Relaxed surfaces of Zn5Mg4Al5BeNaLi4Te20 (I-4)

Miller indices refer to the conventional cell with roughly a = 14.0 Å, c = 12.3 Å. A slab's termination, or an adsorbate's site, needn't be the most stable one. Unless it was free, the lattice is the bulk crystal's, which may come from another functional.

A (122) slab (25 Al, 5 Be, 20 Li, 20 Mg, 5 Na, 100 Te and 25 Zn atoms), relaxed in r2SCAN with the first 40 atoms held:
200
Lattice="18.6544 0 0 -8.085 29.5655 0 0 0 24.0665" pbc="T T F"
Te -2.73 12.622 11.8
Te 1.404 11.399 11.935
Te 1.495 24.578 11.94
Zn 18.398 0.173 12.027
Te 11.834 0.707 11.963
Te 7.333 2.15 12.019
Na 10.106 3.056 12.046
Mg 5.921 4.555 11.958
Te -0.798 5.344 11.995
Zn 1.793 5.947 12.041
Te 13.769 6.7 11.958
Al 16.275 7.476 11.994
Te 9.559 8.196 11.985
Li 12.2 8.945 11.985
Zn 8.085 10.447 12.046
Zn 4.009 11.894 12.004
Al -0.219 13.459 11.975
Mg 10.117 16.387 11.99
Be 6.064 17.839 12.046
Te -4.723 19.937 12.023
Al 4.042 25.23 12.046
Li -0.14 26.756 12.034
Te 7.782 28.98 12.046
Al 14.321 1.534 12.079
Te 3.242 3.738 12.06
Te 5.501 9.696 12.139
Te 11.71 14.068 12.109
Li 14.336 14.844 12.103
Te 7.378 15.726 12.103
Te 3.642 17.267 12.124
Te -0.577 18.553 12.064
Al 1.962 19.32 12.136
Li -2.141 20.809 12.062
Te 9.649 21.607 12.07
Mg 12.384 22.272 12.12
Zn 8.141 23.776 12.111
Mg -4.167 28.141 12.115
Te 5.586 23.102 12.16
Te -2.69 25.74 12.155
Te -6.886 27.534 12.266
Te -6.617 27.9 6.99
Te 11.635 0.617 7.42
Te 13.861 6.506 7.375
Te 5.632 9.78 7.39
Te 1.58 11.005 7.359
Te 7.81 15.648 7.371
Te 3.796 16.795 7.396
Te -0.809 18.281 7.378
Na 2.007 19.256 7.378
Te 9.766 21.59 7.373
Te 7.926 28.792 7.363
Te 3.683 3.922 7.482
Te 5.679 22.703 7.467
Te 1.307 24.363 7.477
Te -0.509 4.974 7.562
Te 9.58 8.186 7.614
Te -2.742 12.225 7.64
Te -4.966 19.867 7.611
Te 7.269 2.304 7.691
Te 11.694 13.919 7.707
Te -2.726 25.842 7.716
Li 14.213 1.277 7.894
Li 16.408 7.125 7.934
Li -0.194 13.039 7.94
Li 3.936 24.824 7.916
Mg 10.014 2.627 8.126
Zn -4.309 27.866 8.127
Al 10.271 29.399 8.081
Mg 12.303 8.527 8.198
Al 3.911 11.477 8.196
Mg -2.29 20.338 8.168
Al 8.024 23.238 8.234
Be 5.899 4.182 8.302
Al 1.858 5.523 8.302
Zn 8.007 10.131 8.285
Mg 14.393 14.319 8.318
Zn 10.188 15.941 8.264
Al 6.096 17.307 8.254
Zn 12.165 21.85 8.27
Zn -0.169 26.265 8.294
Na 11.392 26.262 9.484
Zn 13.451 5.351 9.635
Li 2.921 2.378 9.667
Te 10.779 4.741 9.716
Te 6.571 6.014 9.656
Li 5.052 8.317 9.721
Mg 0.757 9.766 9.727
Li 7.204 14.234 9.722
Zn -1.052 17.243 9.72
Li 9.224 20.15 9.719
Zn 1.038 23.12 9.73
Mg 7.14 27.509 9.72
Zn 3.158 28.969 9.652
Te 4.403 0.103 9.843
Al 6.94 0.77 9.812
Zn 17.348 3.837 9.827
Al 9.128 6.755 9.768
Be 15.465 11.204 9.752
Te 4.615 13.323 9.84
Mg 2.995 15.693 9.832
Te 10.818 17.914 9.782
Al 13.385 18.509 9.845
Te -5.702 23.748 9.823
Te 0.488 28.279 9.831
Te 0.298 1.598 9.867
Te 14.806 3.043 9.919
Te 2.428 7.444 9.906
Te -1.944 9.034 9.888
Te 8.725 11.954 9.95
Al 11.307 12.587 9.942
Te 0.303 14.945 9.855
Mg 5.045 21.488 9.903
Te -1.562 22.349 9.908
Al -3.154 24.412 9.896
Te 8.658 25.112 9.867
Te 4.485 26.655 9.852
Te 12.992 10.57 9.952
Te -3.673 16.454 9.972
Te 6.668 19.114 10.017
Te 2.355 20.799 9.972
Te 6.592 19.293 13.994
Te 2.415 7.504 14.111
Te 4.457 13.474 14.084
Te 0.279 14.915 14.126
Te 0.263 1.704 14.151
Te -1.838 8.857 14.155
Te 12.597 10.511 14.208
Mg 15.323 11.196 14.157
Te 8.531 12.008 14.203
Zn -1.239 17.085 14.198
Te 10.691 17.971 14.235
Al 9.13 20.102 14.201
Mg 0.87 23.04 14.213
Te 8.734 25.258 14.232
Te 4.623 26.603 14.205
Al 2.826 2.347 14.314
Te 14.77 2.898 14.289
Mg 13.273 5.251 14.318
Te 6.482 6.099 14.257
Zn 8.96 6.959 14.294
Al 4.948 8.252 14.321
Zn 11.055 12.749 14.335
Al 6.995 14.185 14.261
Te -3.847 16.438 14.263
Zn 13.222 18.666 14.262
Te 2.459 20.762 14.275
Te -1.89 22.427 14.251
Te -5.702 23.919 14.334
Be -3.32 24.535 14.259
Te 0.359 28.278 14.262
Mg 3.099 28.906 14.311
Te 4.347 0.177 14.376
Zn 6.857 0.921 14.352
Li 17.356 3.964 14.437
Te 10.542 4.734 14.447
Li 2.911 15.771 14.417
Al 11.295 26.012 14.402
Li 7.198 27.585 14.437
Li 5.121 21.606 14.503
Na 0.889 10.039 14.705
Al -2.485 20.413 15.727
Al -0.28 26.278 15.719
Be 14.071 1.224 15.842
Al 9.986 2.689 15.847
Al 12.01 8.606 15.802
Al 14.199 14.465 15.787
Zn 16.184 7.087 15.917
Mg 5.688 17.407 15.854
Zn 1.705 18.887 15.89
Zn 7.885 23.355 15.851
Zn 3.953 24.78 15.903
Mg 9.944 29.331 15.941
Mg 1.578 5.607 15.953
Zn -0.238 13.195 15.988
Li 7.812 10.25 16.146
Mg 3.787 11.719 16.117
Li 12.044 22.067 16.122
Li 5.821 4.26 16.166
Li -4.511 27.892 16.218
Te -2.703 25.781 16.276
Te -0.843 18.55 16.428
Te 9.424 21.344 16.448
Te 7.607 2.185 16.54
Te 9.615 8.219 16.516
Te -2.77 12.676 16.511
Te 11.843 13.963 16.539
Te -4.851 19.97 16.486
Te 11.759 0.953 16.562
Te 3.233 3.528 16.566
Te 13.674 6.831 16.642
Te 5.256 9.446 16.586
Te 7.235 15.272 16.578
Te 1.401 24.525 16.57
Na 10.023 16.405 16.729
Te -7.108 27.219 16.664
Te 7.341 29.131 16.703
Te -0.969 5.297 16.824
Te 3.18 17.093 16.82
Te 5.536 23.05 16.821
Te 1.317 11.671 17.221

A (122) slab (25 Al, 5 Be, 20 Li, 20 Mg, 5 Na, 100 Te and 25 Zn atoms), relaxed in r2SCAN with the first 80 atoms held:
200
Lattice="18.6544 0 0 -8.085 29.5655 0 0 0 25.6615" pbc="T T F"
Te -2.73 12.622 11.666
Te 11.834 0.707 11.829
Mg 5.921 4.555 11.824
Te 13.769 6.7 11.824
Te 1.404 11.399 11.8
Al -0.219 13.459 11.84
Te 1.495 24.578 11.806
Zn 18.398 0.173 11.893
Al 14.321 1.534 11.944
Te 7.333 2.15 11.885
Na 10.106 3.056 11.911
Te 3.242 3.738 11.926
Te -0.798 5.344 11.861
Zn 1.793 5.947 11.906
Al 16.275 7.476 11.86
Te 9.559 8.196 11.851
Li 12.2 8.945 11.85
Zn 8.085 10.447 11.911
Zn 4.009 11.894 11.87
Mg 10.117 16.387 11.855
Be 6.064 17.839 11.911
Te -0.577 18.553 11.929
Te -4.723 19.937 11.888
Li -2.141 20.809 11.927
Te 9.649 21.607 11.936
Al 4.042 25.23 11.911
Li -0.14 26.756 11.899
Te 7.782 28.98 11.911
Te 5.501 9.696 12.005
Te 11.71 14.068 11.975
Li 14.336 14.844 11.968
Te 7.378 15.726 11.969
Te 3.642 17.267 11.99
Al 1.962 19.32 12.002
Mg 12.384 22.272 11.985
Te 5.586 23.102 12.026
Zn 8.141 23.776 11.977
Te -2.69 25.74 12.021
Mg -4.167 28.141 11.981
Te -6.886 27.534 12.132
Te 6.598 19.291 13.861
Te 0.253 1.681 14.001
Te 2.507 7.376 14.024
Mg 15.248 11.224 14.019
Te 4.442 13.369 14.019
Te 0.232 14.864 14.046
Li 2.873 15.614 14.045
Te 10.731 18.067 13.995
Al 9.108 20.128 14.035
Al 2.8 2.333 14.107
Li 17.272 3.86 14.095
Te 6.54 6.083 14.107
Zn 9.071 6.842 14.088
Al 4.994 8.203 14.139
Te -1.994 8.819 14.08
Na 0.779 9.725 14.107
Te 12.569 10.407 14.121
Te 8.529 12.013 14.056
Zn 11.12 12.616 14.102
Al 6.948 14.145 14.055
Zn -1.242 17.116 14.107
Zn 13.336 18.563 14.065
Mg 0.789 23.055 14.05
Be -3.263 24.507 14.107
Te 8.75 25.222 14.125
Te 4.604 26.606 14.084
Li 7.186 27.478 14.123
Te 0.322 28.276 14.131
Te 4.344 0.205 14.221
Zn 6.898 0.879 14.172
Te 14.722 2.843 14.216
Mg 13.245 5.244 14.176
Te -3.826 16.365 14.2
Te 2.382 20.737 14.17
Li 5.009 21.513 14.164
Te -1.949 22.394 14.164
Te -5.685 23.936 14.185
Al 11.29 25.988 14.197
Mg 3.057 28.941 14.181
Te 10.526 4.637 14.327
Te -6.856 27.803 7.011
Te 1.596 11.017 7.214
Te 7.819 15.635 7.226
Te 9.765 21.52 7.222
Te 11.699 0.8 7.309
Te 13.831 6.326 7.28
Te 5.641 9.778 7.255
Te 3.811 16.787 7.251
Te -0.792 18.272 7.258
Na 2.024 19.254 7.251
Te 5.664 22.692 7.319
Te 3.637 3.922 7.364
Te -0.522 4.965 7.442
Te 1.322 24.409 7.364
Te 7.153 2.267 7.549
Te 9.577 8.157 7.475
Te -2.731 12.22 7.515
Te -4.942 19.824 7.459
Li 13.246 3.039 7.584
Te 11.711 13.898 7.561
Te -2.765 25.862 7.59
Li -0.184 13.044 7.808
Li 3.957 24.853 7.849
Li 16.382 7.045 7.853
Mg -2.278 20.331 8.043
Zn -4.485 27.821 7.988
Mg 9.835 2.56 8.063
Mg 12.289 8.412 8.104
Zn 8.019 10.122 8.145
Al 3.925 11.48 8.065
Zn 10.202 15.921 8.109
Al 6.111 17.3 8.113
Zn 12.168 21.795 8.105
Al 8.025 23.171 8.082
Be 5.845 4.177 8.175
Al 1.834 5.533 8.183
Mg 14.402 14.317 8.19
Zn -0.206 26.288 8.168
Al 9.792 28.933 8.352
Li 2.838 2.33 9.539
Te 6.559 6.007 9.514
Na 11.412 26.129 9.457
Mg 7.41 27.611 9.483
Zn 3.256 29.01 9.502
Te 10.748 4.706 9.565
Zn 13.48 5.28 9.632
Al 9.115 6.745 9.641
Li 5.049 8.319 9.592
Mg 0.759 9.78 9.576
Be 15.463 11.198 9.623
Li 7.219 14.233 9.585
Zn -1.05 17.235 9.596
Te 10.83 17.887 9.629
Li 9.238 20.125 9.595
Zn 1.045 23.122 9.584
Te 4.359 0.063 9.685
Al 6.891 0.735 9.695
Te 0.231 1.494 9.661
Zn 17.434 3.758 9.714
Te 4.625 13.323 9.718
Te 0.317 14.941 9.729
Mg 3.01 15.7 9.689
Al 13.395 18.502 9.711
Te -5.664 23.665 9.67
Te 8.651 25.049 9.703
Te 4.638 26.722 9.716
Te 0.527 28.304 9.669
Te 14.861 2.999 9.791
Te 2.418 7.457 9.781
Te -1.948 9.025 9.75
Te 12.993 10.532 9.794
Te 8.738 11.943 9.808
Al 11.32 12.576 9.799
Te 2.366 20.8 9.844
Mg 5.054 21.492 9.762
Te -1.542 22.347 9.779
Al -3.139 24.409 9.753
Te -3.665 16.445 9.853
Te 6.672 19.107 9.881
Al -2.527 20.381 15.649
Al -0.324 26.287 15.606
Al 11.961 8.523 15.741
Al 14.14 14.402 15.706
Mg 5.652 17.352 15.662
Zn 1.679 18.808 15.739
Zn 7.848 23.294 15.692
Zn 3.915 24.734 15.729
Al 9.971 2.643 15.821
Mg 1.543 5.493 15.826
Zn 16.121 6.985 15.809
Zn -0.301 13.014 15.772
Mg 3.677 11.482 15.909
Li 12.033 22.052 15.937
Be 14.205 1.299 16.013
Li 5.795 4.238 15.993
Li 7.813 10.23 15.977
Li -4.602 27.92 16.04
Mg 9.829 29.503 15.992
Te -2.748 25.798 16.131
Te 11.761 13.917 16.34
Te -0.864 18.538 16.346
Te -4.9 19.917 16.326
Te 9.417 21.323 16.306
Te 7.565 2.148 16.402
Te 3.224 3.451 16.405
Te 9.557 8.146 16.36
Te 5.296 9.351 16.433
Te -2.832 12.613 16.408
Te 7.231 15.249 16.369
Na 10.002 16.419 16.418
Te 1.362 24.519 16.413
Te 11.768 0.94 16.496
Te 3.127 16.942 16.534
Te -7.216 27.277 16.457
Te -1.035 5.146 16.595
Te 13.62 6.743 16.557
Te 5.469 22.941 16.559
Te 7.01 28.622 16.592
Te 1.146 11.259 16.795
Te 16.078 1.444 17.654

A (310) slab (15 Al, 3 Be, 12 Li, 12 Mg, 3 Na, 60 Te and 15 Zn atoms), relaxed in r2SCAN with the first 40 atoms held:
120
Lattice="12.2809 0 0 -6.1405 22.2017 0 0 0 26.2539" pbc="T T F"
Te 4.474 11.238 11.877
Te 4.702 20.092 11.85
Al 0.086 0.019 12.007
Zn 0 4.44 12.046
Al 6.14 4.44 12.046
Te 4.541 6.531 12.037
Te -1.457 6.704 12.013
Mg 6.04 8.899 12.032
Mg 0.101 13.307 12.028
Te -1.579 15.566 11.957
Al -0.086 17.723 12.027
Te 10.824 2.177 12.079
Te 4.541 2.35 12.055
Al 0.086 8.861 12.085
Al 6.054 13.36 12.065
Te 4.561 15.516 12.135
Mg 6.241 17.775 12.064
Mg -0.101 22.184 12.06
Te -1.439 10.99 12.242
Te -1.666 19.844 12.215
Te 7.739 4.449 14.136
Te -4.474 22.033 14.129
Zn 9.227 2.267 14.205
Zn 3.054 6.6 14.219
Te 1.579 8.792 14.241
Te 7.598 13.288 14.223
Li -3.121 15.545 14.221
Te 1.439 17.566 14.156
Li 3.019 2.216 14.312
Te 1.457 4.473 14.31
Li 9.262 6.706 14.27
Te 7.72 8.97 14.291
Li 3.121 11.055 14.262
Zn -3.087 11.162 14.313
Zn 3.087 15.494 14.327
Be -3.07 19.982 14.266
Na 3.07 19.982 14.266
Te 7.579 0.196 14.377
Te 1.599 13.312 14.396
Te -4.474 17.931 14.404
Te -1.184 11.28 6.895
Te 10.678 2.362 7.219
Te 4.461 6.689 7.167
Te 4.442 15.676 7.196
Te -1.513 19.934 7.265
Te 4.428 19.862 7.422
Te 4.449 2.017 7.498
Te -1.609 6.593 7.53
Te -1.51 15.499 7.523
Te 4.297 10.905 7.645
Mg -0.175 8.962 8.025
Al -0.187 13.308 8.039
Mg 11.839 0.049 8.149
Al 5.669 17.691 8.106
Al -0.422 4.385 8.182
Mg 5.7 4.436 8.15
Al 5.603 8.712 8.166
Mg 5.536 13.364 8.203
Zn -0.36 17.801 8.198
Al -0.422 22.056 8.155
Na -2.788 11.149 9.561
Te -4.546 17.751 9.611
Li 9.357 2.246 9.745
Li 3.13 6.697 9.694
Te 7.658 8.776 9.665
Te 1.764 13.218 9.704
Te 1.582 22.183 9.73
Te 1.559 4.439 9.797
Be 3.088 11.085 9.846
Zn -3.058 15.526 9.792
Li 3.177 15.604 9.76
Li -2.927 19.976 9.769
Zn 3.078 19.965 9.778
Te 1.65 0.029 9.867
Zn 3.091 2.24 9.869
Te 7.748 4.436 9.917
Zn 9.266 6.623 9.883
Te 7.625 13.421 9.904
Te 1.537 17.795 9.914
Te 1.71 9.037 9.976
Te -1.626 20.104 16.23
Te 10.774 2.249 16.331
Te 4.639 6.754 16.285
Te -1.515 11.168 16.418
Te -1.594 15.399 16.439
Te 4.714 15.57 16.382
Te 4.544 2.223 16.534
Al 6.173 8.891 16.477
Te 4.648 11.061 16.483
Al 6.033 0.064 16.554
Al -0.076 4.457 16.558
Mg 6.238 4.469 16.614
Te -1.647 6.585 16.594
Al 0.009 13.32 16.57
Zn 6.157 13.275 16.636
Mg -0.072 17.746 16.633
Al 6.23 17.747 16.62
Te 4.679 19.864 16.719
Mg -5.993 22.152 16.676
Mg 0.063 8.828 16.752
Be 8.688 6.538 18.062
Zn -3.607 15.337 18.129
Zn 2.491 2.122 18.203
Zn 2.576 11.049 18.162
Zn 2.476 19.87 18.188
Li 8.939 2.277 18.39
Li 8.915 11.057 18.424
Li 2.852 15.65 18.407
Li -3.245 20.001 18.457
Te 1.382 4.393 18.647
Te 7.632 8.628 18.574
Te 1.457 13.318 18.674
Te -4.619 17.625 18.736
Te 1.343 22.145 18.659
Te 7.441 13.26 18.846
Te 7.695 4.612 18.881
Te 1.319 17.778 18.943
Te -4.67 22.196 19.032
Na 3.401 6.712 19.081
Te 1.454 8.991 19.052

A (111) slab (15 Al, 3 Be, 12 Li, 12 Mg, 3 Na, 60 Te and 15 Zn atoms), relaxed in r2SCAN with the first 43 atoms held:
120
Lattice="18.6544 0 0 8.085 16.8113 0 0 0 26.3052" pbc="T T F"
Al 7.478 6.996 11.174
Te 13.215 1.285 11.271
Mg 20.686 15.375 11.284
Te 16.253 4.248 11.436
Te 10.891 12.818 11.463
Zn 15.82 1.648 11.615
Te 19.145 7.332 11.693
Li 10.429 10.126 11.66
Te 14.212 16.028 11.89
Al 18.76 4.758 12.021
Mg 13.627 13.27 11.953
Te 22.338 10.791 12.124
Te 9.082 1.94 12.313
Na 21.918 7.916 12.387
Be 16.633 16.322 12.387
Te 12.044 5.198 12.591
Te 6.829 13.818 12.578
Mg 6.402 11.05 12.694
Al 11.593 2.597 12.86
Te 15.054 8.351 12.912
Te 9.992 16.78 12.935
Zn 9.383 14.198 13.137
Li 14.685 5.664 13.178
Te 4.867 3.08 13.253
Te 18.352 11.517 13.394
Al 4.447 0.501 13.491
Mg 17.733 8.779 13.616
Te 7.986 6.251 13.67
Li 7.493 3.558 13.865
Te 21.392 14.563 13.871
Te 16.416 0.796 14.045
Zn 20.882 11.973 14
Te 11.014 9.298 14.211
Zn 10.569 6.645 14.317
Al 23.939 15.051 14.317
Te 14.319 12.256 14.458
Te 19.19 4.106 14.556
Te 17.206 15.453 14.648
Li 18.998 1.369 14.704
Zn 13.604 9.709 14.655
Al 16.805 12.86 15.035
Mg 3.274 4.428 15.144
Te 3.888 7.149 15.131
Te 11.665 12.536 7.126
Te 20.253 7.028 7.346
Te 15.064 15.423 7.258
Te 9.915 1.561 7.82
Zn 13.961 13.301 8.01
Li 20.497 4.551 8.12
Te 12.991 4.822 8.06
Te 23.472 10.404 8.063
Na 12.939 1.813 8.266
Te 7.728 12.967 8.405
Mg 3.827 7.893 8.552
Te 16.208 8.092 8.595
Al 17.054 16.213 8.62
Te 10.634 16.268 8.664
Te 5.655 2.585 8.8
Te 19.316 10.917 9
Al 10.135 13.777 8.963
Zn 18.878 8.337 9.13
Be 6.894 10.901 9.096
Li 13.292 16.778 9.105
Mg 15.254 5.604 9.211
Mg 12.209 11.123 9.327
Te 22.042 14.195 9.254
Te 8.95 5.742 9.443
Mg 8.24 3.022 9.51
Al 21.706 11.666 9.626
Te 17.143 0.497 9.752
Zn 11.512 5.731 9.914
Li 24.69 14.653 9.862
Te 14.979 11.779 10.023
Te 12.095 8.544 10.051
Zn 0.979 0.661 10.348
Al 14.627 9.072 10.383
Te 1.709 3.341 10.502
Zn 4.356 3.763 10.605
Te 5.002 6.39 10.616
Li 17.757 12.211 10.715
Te 17.871 14.995 10.771
Te 7.916 9.601 10.858
Mg 7.331 0.665 14.851
Te 6.988 10.176 15.299
Te 12.133 1.794 15.351
Zn 6.621 7.599 15.502
Te 10.235 13.184 15.459
Te 15.528 4.991 15.728
Li 19.753 15.858 15.729
Mg 14.852 2.239 15.84
Te 13.073 16.404 15.923
Al 9.501 10.659 15.987
Al 20.756 8.647 16.084
Be 18.003 5.327 16.304
Te 18.349 7.832 16.268
Zn 10.617 3.55 16.368
Mg 8.464 14.892 16.507
Al 13.765 6.571 16.643
Te 21.392 11.093 16.569
Te 8.189 2.681 16.694
Te 24.487 14.212 16.8
Te 11.244 5.968 16.907
Zn 3.624 1.413 17.026
Li 24.078 11.507 16.977
Te 14.219 8.964 17.218
Na 12.51 11.741 17.193
Al 6.471 4.449 17.397
Li 16.811 9.78 17.355
Te 1.124 0.55 17.494
Zn 19.68 12.904 17.541
Te 17.163 12.438 17.588
Te 4.005 3.804 17.835
Zn 22.809 15.818 17.933
Te 7.006 6.817 18.02
Al 17.885 2.209 18.098
Li 9.58 7.826 18.198
Te 20.402 15.2 18.38
Te 15.447 1.459 18.513
Te 18.518 4.581 18.535
Te 9.968 10.423 18.461
